Relaxed structures: BaLaTi2O5

In BaLaTi2O5, one Ba atom in 4 was replaced by K, Ca or Hf. All runs used one cell of 36 atoms, in which the atoms and the lattice relaxed.

BaLaTi2O5 (P4/mmm), relaxed in r2SCAN+D3(BJ)+SOC:
{"group": "P4/mmm", "cell": {"a": 3.969, "c": 7.632}, "sites": [["Ba", "1a", 0, 0, 0], ["La", "1b", 0, 0, 0.5], ["O", "1c", 0.5, 0.5, 0], ["O", "4i", 0, 0.5, 0.2777], ["Ti", "2h", 0.5, 0.5, 0.2632]]}

BaLaTi2O5 (P4/mmm), relaxed in HISS:
{"group": "P4/mmm", "cell": {"a": 3.947, "c": 7.652}, "sites": [["Ba", "1a", 0, 0, 0], ["La", "1b", 0, 0, 0.5], ["O", "1c", 0.5, 0.5, 0], ["O", "4i", 0, 0.5, 0.2762], ["Ti", "2h", 0.5, 0.5, 0.264]]}

BaLaTi2O5 (P4/mmm), relaxed in HSE06:
{"group": "P4/mmm", "cell": {"a": 3.957, "c": 7.668}, "sites": [["Ba", "1a", 0, 0, 0], ["La", "1b", 0, 0, 0.5], ["O", "1c", 0.5, 0.5, 0], ["O", "4i", 0, 0.5, 0.2767], ["Ti", "2h", 0.5, 0.5, 0.2636]]}

K substituting for Ba in BaLaTi2O5 (P4/mmm), 1 in 4, relaxed in r2SCAN:
{"group": "I4/mmm", "cell": {"a": 7.943, "c": 15.307}, "sites": [["Ba", "2b", 0, 0, 0.5], ["Ba", "4c", 0, 0.5, 0], ["K", "2a", 0, 0, 0], ["La", "4d", 0, 0.5, 0.25], ["La", "4e", 0, 0, 0.2489], ["O", "8h", 0.2476, 0.2476, 0.5], ["O", "16n", 0, 0.2497, 0.3607], ["O", "16n", 0, 0.2519, 0.1403], ["Ti", "16m", 0.2486, 0.2486, 0.1299]]}

K substituting for Ba in BaLaTi2O5 (P4/mmm), 1 in 4, relaxed in PBEsol:
{"group": "I4/mmm", "cell": {"a": 7.904, "c": 15.094}, "sites": [["Ba", "2b", 0, 0, 0.5], ["Ba", "4c", 0, 0.5, 0], ["K", "2a", 0, 0, 0], ["La", "4d", 0, 0.5, 0.25], ["La", "4e", 0, 0, 0.2485], ["O", "8h", 0.2474, 0.2474, 0.5], ["O", "16n", 0, 0.2495, 0.3601], ["O", "16n", 0, 0.2522, 0.1408], ["Ti", "16m", 0.2489, 0.2489, 0.1304]]}

K substituting for Ba in BaLaTi2O5 (P4/mmm), 1 in 4, relaxed in r2SCAN+D3(BJ)+SOC:
{"group": "I4/mmm", "cell": {"a": 7.919, "c": 15.227}, "sites": [["Ba", "2b", 0, 0, 0.5], ["Ba", "4c", 0, 0.5, 0], ["K", "2a", 0, 0, 0], ["La", "4d", 0, 0.5, 0.25], ["La", "4e", 0, 0, 0.2489], ["O", "8h", 0.2478, 0.2478, 0.5], ["O", "16n", 0, 0.2497, 0.3609], ["O", "16n", 0, 0.2519, 0.1403], ["Ti", "16m", 0.2486, 0.2486, 0.13]]}

K substituting for Ba in BaLaTi2O5 (P4/mmm), 1 in 4, relaxed in HSE06:
{"group": "I4/mmm", "cell": {"a": 7.897, "c": 15.298}, "sites": [["Ba", "2b", 0, 0, 0.5], ["Ba", "4c", 0, 0.5, 0], ["K", "2a", 0, 0, 0], ["La", "4d", 0, 0.5, 0.25], ["La", "4e", 0, 0, 0.249], ["O", "8h", 0.2472, 0.2472, 0.5], ["O", "16n", 0, 0.2496, 0.3612], ["O", "16n", 0, 0.2522, 0.1399], ["Ti", "16m", 0.2485, 0.2485, 0.1303]]}

Ca substituting for Ba in BaLaTi2O5 (P4/mmm), 1 in 4, relaxed in r2SCAN:
{"group": "I4/mmm", "cell": {"a": 7.919, "c": 15.324}, "sites": [["Ba", "2b", 0, 0, 0.5], ["Ba", "4c", 0, 0.5, 0], ["Ca", "2a", 0, 0, 0], ["La", "4d", 0, 0.5, 0.25], ["La", "4e", 0, 0, 0.2513], ["O", "8h", 0.2367, 0.2367, 0], ["O", "16n", 0, 0.2478, 0.1396], ["O", "16n", 0, 0.2507, 0.3641], ["Ti", "16m", 0.2476, 0.2476, 0.1305]]}

Ca substituting for Ba in BaLaTi2O5 (P4/mmm), 1 in 4, relaxed in PBEsol:
{"group": "I4/mmm", "cell": {"a": 7.884, "c": 15.094}, "sites": [["Ba", "2b", 0, 0, 0.5], ["Ba", "4c", 0, 0.5, 0], ["Ca", "2a", 0, 0, 0], ["La", "4d", 0, 0.5, 0.25], ["La", "4e", 0, 0, 0.2512], ["O", "8h", 0.2379, 0.2379, 0], ["O", "16n", 0, 0.2478, 0.1402], ["O", "16n", 0, 0.2508, 0.3633], ["Ti", "16m", 0.2478, 0.2478, 0.131]]}

Ca substituting for Ba in BaLaTi2O5 (P4/mmm), 1 in 4, relaxed in r2SCAN+D3(BJ)+SOC:
{"group": "I4/mmm", "cell": {"a": 7.898, "c": 15.23}, "sites": [["Ba", "2b", 0, 0, 0.5], ["Ba", "4c", 0, 0.5, 0], ["Ca", "2a", 0, 0, 0], ["La", "4d", 0, 0.5, 0.25], ["La", "4e", 0, 0, 0.2512], ["O", "8h", 0.2369, 0.2369, 0], ["O", "16n", 0, 0.2477, 0.1395], ["O", "16n", 0, 0.2507, 0.364], ["Ti", "16m", 0.2476, 0.2476, 0.1308]]}

Ca substituting for Ba in BaLaTi2O5 (P4/mmm), 1 in 4, relaxed in HSE06:
{"group": "I4/mmm", "cell": {"a": 7.878, "c": 15.293}, "sites": [["Ba", "2b", 0, 0, 0.5], ["Ba", "4c", 0, 0.5, 0], ["Ca", "2a", 0, 0, 0], ["La", "4d", 0, 0.5, 0.25], ["La", "4e", 0, 0, 0.251], ["O", "8h", 0.2373, 0.2373, 0], ["O", "16n", 0, 0.2482, 0.1389], ["O", "16n", 0, 0.2503, 0.3643], ["Ti", "16m", 0.2477, 0.2477, 0.1311]]}

Hf substituting for Ba in BaLaTi2O5 (P4/mmm), 1 in 4, relaxed in r2SCAN:
{"group": "I4mm", "cell": {"a": 7.888, "c": 15.426}, "sites": [["Ba", "2a", 0, 0, 0.5007], ["Ba", "4b", 0, 0.5, 0.0019], ["Hf", "2a", 0, 0, 0.9631], ["La", "2a", 0, 0, 0.2544], ["La", "2a", 0, 0, 0.7377], ["La", "4b", 0, 0.5, 0.2519], ["O", "8c", 0.1883, 0.1883, 0.0017], ["O", "8d", 0, 0.2362, 0.8583], ["O", "8d", 0, 0.2516, 0.6275], ["O", "8d", 0, 0.2533, 0.3709], ["O", "8d", 0, 0.2538, 0.1511], ["Ti", "8c", 0.2418, 0.2418, 0.1337], ["Ti", "8c", 0.2475, 0.2475, 0.8651]]}

Hf substituting for Ba in BaLaTi2O5 (P4/mmm), 1 in 4, relaxed in PBEsol:
{"group": "I4mm", "cell": {"a": 7.852, "c": 15.189}, "sites": [["Ba", "2a", 0, 0, 0.5008], ["Ba", "4b", 0, 0.5, 0.0022], ["Hf", "2a", 0, 0, 0.9595], ["La", "2a", 0, 0, 0.2543], ["La", "2a", 0, 0, 0.7377], ["La", "4b", 0, 0.5, 0.2522], ["O", "8c", 0.1912, 0.1912, 0.0008], ["O", "8d", 0, 0.2356, 0.8583], ["O", "8d", 0, 0.2521, 0.628], ["O", "8d", 0, 0.2533, 0.371], ["O", "8d", 0, 0.2538, 0.1511], ["Ti", "8c", 0.242, 0.242, 0.1328], ["Ti", "8c", 0.2482, 0.2482, 0.867]]}

Hf substituting for Ba in BaLaTi2O5 (P4/mmm), 1 in 4, relaxed in r2SCAN+D3(BJ)+SOC:
{"group": "I4mm", "cell": {"a": 7.869, "c": 15.318}, "sites": [["Ba", "2a", 0, 0, 0.5005], ["Ba", "4b", 0, 0.5, 0.0019], ["Hf", "2a", 0, 0, 0.963], ["La", "2a", 0, 0, 0.2543], ["La", "2a", 0, 0, 0.7379], ["La", "4b", 0, 0.5, 0.252], ["O", "8c", 0.1888, 0.1888, 0.0016], ["O", "8d", 0, 0.2364, 0.8584], ["O", "8d", 0, 0.2516, 0.6276], ["O", "8d", 0, 0.2532, 0.371], ["O", "8d", 0, 0.254, 0.1508], ["Ti", "8c", 0.2421, 0.2421, 0.1339], ["Ti", "8c", 0.2477, 0.2477, 0.8651]]}

Hf substituting for Ba in BaLaTi2O5 (P4/mmm), 1 in 4, relaxed in HISS:
{"group": "I4mm", "cell": {"a": 7.836, "c": 15.379}, "sites": [["Ba", "2a", 0, 0, 0.4995], ["Ba", "4b", 0, 0.5, 0.0012], ["Hf", "2a", 0, 0, 0.9657], ["La", "2a", 0, 0, 0.2534], ["La", "2a", 0, 0, 0.7401], ["La", "4b", 0, 0.5, 0.2508], ["O", "8c", 0.1874, 0.1874, 0.0042], ["O", "8d", 0, 0.2374, 0.8599], ["O", "8d", 0, 0.2508, 0.6282], ["O", "8d", 0, 0.2529, 0.3687], ["O", "8d", 0, 0.2545, 0.1507], ["Ti", "8c", 0.2416, 0.2416, 0.1346], ["Ti", "8c", 0.2482, 0.2482, 0.8622]]}

Hf substituting for Ba in BaLaTi2O5 (P4/mmm), 1 in 4, relaxed in HSE06:
{"group": "I4mm", "cell": {"a": 7.853, "c": 15.398}, "sites": [["Ba", "2a", 0, 0, 0.5002], ["Ba", "4b", 0, 0.5, 0.0015], ["Hf", "2a", 0, 0, 0.9658], ["La", "2a", 0, 0, 0.2544], ["La", "2a", 0, 0, 0.7386], ["La", "4b", 0, 0.5, 0.2515], ["O", "8c", 0.1879, 0.1879, 0.0034], ["O", "8d", 0, 0.2373, 0.8584], ["O", "8d", 0, 0.2513, 0.628], ["O", "8d", 0, 0.2529, 0.3693], ["O", "8d", 0, 0.2539, 0.1514], ["Ti", "8c", 0.2418, 0.2418, 0.1358], ["Ti", "8c", 0.2476, 0.2476, 0.8618]]}
